Relaxed crystal structures

Zr2TeSe (P-6m2), relaxed in optB86b-vdW:
{"group": "P-6m2", "cell": {"a": 3.656, "c": 7.543}, "sites": [["Zr", "2h", "1/3", "2/3", 0.2641], ["Te", "1a", 0, 0, 0], ["Se", "1b", 0, 0, 0.5]]}

Sc2TeSe (P-6m2), relaxed in optB86b-vdW:
{"group": "P-6m2", "cell": {"a": 3.906, "c": 6.865}, "sites": [["Sc", "2g", 0, 0, 0.2672], ["Te", "1c", "1/3", "2/3", 0], ["Se", "1f", "2/3", "1/3", 0.5]]}

IrTeSe (P3m1), relaxed in optB86b-vdW:
{"group": "P3m1", "cell": {"a": 3.829, "c": 5.225}, "sites": [["Ir", "1a", 0, 0, 0], ["Te", "1b", "1/3", "2/3", 0.2755], ["Se", "1c", "2/3", "1/3", 0.7603]]}

Ta2TeSe (P-6m2), relaxed in optB86b-vdW:
{"group": "P-6m2", "cell": {"a": 3.488, "c": 7.35}, "sites": [["Ta", "2h", "1/3", "2/3", 0.272], ["Te", "1a", 0, 0, 0], ["Se", "1b", 0, 0, 0.5]]}

Ta2TeSe (R3m), relaxed in optB86b-vdW:
{"group": "R3m", "cell": {"a": 3.371, "c": 27.584}, "sites": [["Se", "3a", 0, 0, 0], ["Ta", "3a", 0, 0, 0.7295], ["Ta", "3a", 0, 0, 0.472], ["Te", "3a", 0, 0, 0.2117]]}

Pt2TeSe (R3m), relaxed in optB86b-vdW:
{"group": "R3m", "cell": {"a": 3.873, "c": 19.765}, "sites": [["Se", "3a", 0, 0, 0], ["Pt", "3a", 0, 0, 0.7215], ["Pt", "3a", 0, 0, 0.4656], ["Te", "3a", 0, 0, 0.1997]]}

Pd2TeSe (R3m), relaxed in optB86b-vdW:
{"group": "R3m", "cell": {"a": 3.895, "c": 19.185}, "sites": [["Se", "3a", 0, 0, 0], ["Pd", "3a", 0, 0, 0.7214], ["Pd", "3a", 0, 0, 0.4644], ["Te", "3a", 0, 0, 0.1999]]}

YTeSe (P4/nmm), relaxed in optB86b-vdW:
{"group": "P4/nmm", "origin": 2, "cell": {"a": 4.301, "c": 8.436}, "sites": [["Te", "2a", 0.75, 0.25, 0], ["Y", "2c", 0.25, 0.25, 0.2908], ["Se", "2c", 0.25, 0.25, 0.6311]]}
